Relaxed structures from a DFT study of gaseous GeFI; name: fluoroiodogermylene

They can include metastable forms and fragments. An ion may have rearranged or come apart. Learned potentials proposed many of the starting structures.

The neutral form of GeFI (1 F, 1 Ge and 1 I atoms, singlet), relaxed in ωB97X-D3(BJ):
3
pbc="F F F"
Ge 0.179 0.822 0.441
F -1.391 0.071 0.65
I 1.212 -0.893 -1.09

The cation of GeFI (1 F, 1 Ge and 1 I atoms, charge +1, doublet), relaxed in ωB97X-D3(BJ):
3
pbc="F F F"
Ge 0.323 0.978 0.434
F -1.213 0.279 0.725
I 0.89 -1.257 -1.159

The anion of GeFI (1 F, 1 Ge and 1 I atoms, charge -1, doublet), relaxed in ωB97X-D3(BJ):
3
pbc="F F F"
Ge 0.168 0.886 0.48
F -1.446 0.058 0.685
I 1.277 -0.944 -1.165
